Relaxed crystal structures

NaPrSe2 (R-3m), relaxed in r2SCAN:
{"group": "R-3m", "cell": {"a": 4.3, "c": 20.819}, "sites": [["Na", "3a", 0, 0, 0], ["Pr", "3b", 0, 0, 0.5], ["Se", "6c", 0, 0, 0.2467]]}
